Relaxed structures from a DFT study of gaseous HfF2Cl; name: chlorodifluorohafnium

They can include metastable forms and fragments. An ion may have rearranged or come apart. Learned potentials proposed many of the starting structures.

The neutral form of HfF2Cl (1 Cl, 2 F and 1 Hf atoms, doublet), relaxed in ωB97X-D3(BJ):
4
pbc="F F F"
Hf 0.045 0.038 -0.075
F 0.926 -1.071 -1.348
F 0.081 1.921 -0.352
Cl -1.052 -0.889 1.776

The cation of HfF2Cl (1 Cl, 2 F and 1 Hf atoms, charge +1, singlet), relaxed in ωB97X-D3(BJ):
4
pbc="F F F"
Hf 0.476 0.002 0.064
F 0.289 -0.921 -1.525
F 0.105 1.793 -0.19
Cl -0.87 -0.874 1.65

The anion of HfF2Cl (1 Cl, 2 F and 1 Hf atoms, charge -1, singlet), relaxed in ωB97X-D3(BJ):
4
pbc="F F F"
Hf 0.036 0.034 -0.055
F 1.073 -0.946 -1.362
F -0.009 1.943 -0.372
Cl -1.1 -1.032 1.788
